Relaxed surfaces of Hf3Sc2MoN6 (C2/m)

Miller indices refer to the conventional cell with roughly a = 5.5 Å, b = 9.5 Å, c = 5.5 Å, beta = 109.4°. A slab's termination, or an adsorbate's site, needn't be the most stable one. Unless it was free, the lattice is the bulk crystal's, which may come from another functional.

A (131) slab (15 Hf, 5 Mo, 30 N and 10 Sc atoms), relaxed in r2SCAN:
60
Lattice="7.0853 0 0 -2.8353 8.4926 0 0 0 24.097" pbc="T T F"
N 4.215 1.412 7.408
N 2.783 5.603 7.537
N -0.007 0.047 7.587
N 1.416 2.773 7.571
Hf 3.531 3.557 7.649
N 5.642 4.149 7.562
Sc 0.643 4.988 7.586
N 0.016 7.108 7.592
Sc 2.144 7.76 7.619
Hf 2.127 0.658 7.679
Hf 6.313 2.086 7.693
Mo 4.935 6.299 7.83
N 3.509 3.586 9.749
N 0.686 4.957 9.723
N 2.067 0.672 9.782
Mo 4.246 1.377 9.766
N -0.685 2.157 9.8
Sc 1.412 2.847 9.836
Hf -1.418 4.295 9.817
Hf 2.837 5.686 9.794
Hf -0.038 7.051 9.802
N 2.106 7.703 9.829
Sc 4.188 8.457 9.802
N 4.953 6.376 9.97
N 7.038 0.028 12.012
Hf 2.09 0.705 12.048
Hf 6.318 2.129 12.015
N 1.373 2.745 12.043
Sc 3.477 3.542 12.025
N 5.579 4.201 12.042
Mo 0.673 4.952 12.048
N 4.227 1.383 12.085
N 2.851 5.702 12.055
Sc 4.953 6.362 12.072
N -0.028 7.158 12.054
Hf 2.113 7.774 12.082
N 3.478 3.528 14.127
Mo 7.019 0.034 14.331
N 2.114 0.739 14.315
Sc 4.243 1.447 14.295
N 6.324 2.2 14.268
Hf 1.383 2.853 14.295
Hf 5.594 4.217 14.303
Hf 2.763 5.608 14.28
N 4.922 6.318 14.348
Sc -0.067 7.057 14.261
N 2.03 7.746 14.297
N 0.659 4.947 14.374
Mo 3.496 3.604 16.267
Hf 2.054 0.753 16.418
Hf 4.899 6.346 16.448
Hf 2.118 7.817 16.404
N 4.188 1.364 16.51
Sc 6.287 2.143 16.478
N 1.329 2.795 16.505
Sc 0.702 4.915 16.511
N 2.788 5.754 16.535
N -0.07 7.13 16.526
N 5.647 4.301 16.56
N 4.215 8.491 16.689

A (10-1) slab (15 Hf, 5 Mo, 30 N and 10 Sc atoms), relaxed in r2SCAN:
60
Lattice="6.3459 0 0 0 9.4899 0 0 0 24.1083" pbc="T T F"
N 3.236 0 7.447
N 0.023 3.133 7.505
N 0.023 6.357 7.505
Sc 1.634 1.572 7.643
N 3.15 3.135 7.587
Hf 1.507 4.745 7.64
N 3.15 6.354 7.587
Sc 1.634 7.918 7.643
N 6.313 0 7.652
Hf 4.758 1.641 7.659
Hf 4.758 7.849 7.659
Mo 4.789 4.745 7.84
N 4.793 1.602 9.746
N 1.613 4.745 9.717
N 4.793 7.888 9.746
Hf 0.093 0 9.829
Mo 3.13 0 9.829
N 1.552 1.653 9.816
Hf 3.178 3.162 9.818
Sc 6.332 3.215 9.825
Hf 3.178 6.328 9.818
Sc 6.332 6.275 9.825
N 1.552 7.837 9.816
N 4.732 4.745 9.952
N 0.03 0 11.977
N 3.212 3.096 12.039
N 3.212 6.394 12.039
N 3.149 0 12.131
Sc 4.762 1.538 12.054
Hf 1.589 1.625 12.054
N 6.311 3.096 12.069
Mo 1.589 4.745 12.054
Hf 4.762 4.745 12.054
N 6.311 6.394 12.069
Hf 1.589 7.865 12.054
Sc 4.762 7.952 12.054
N 4.792 4.745 14.156
Mo 0.048 0 14.279
Hf 3.085 0 14.28
N 1.627 1.653 14.293
Hf 0 3.162 14.29
Sc 3.192 3.215 14.283
Hf 0 6.328 14.29
Sc 3.192 6.275 14.283
N 1.627 7.837 14.293
N 4.731 1.602 14.362
N 1.565 4.745 14.391
N 4.731 7.888 14.362
Mo 4.735 4.745 16.268
Hf 4.766 1.641 16.449
Hf 4.766 7.849 16.449
N 3.211 0 16.456
Sc 1.544 1.572 16.465
N 0.028 3.135 16.521
Hf 1.671 4.745 16.468
N 0.028 6.354 16.521
Sc 1.544 7.918 16.465
N 3.155 3.133 16.604
N 3.155 6.357 16.604
N 6.288 0 16.661
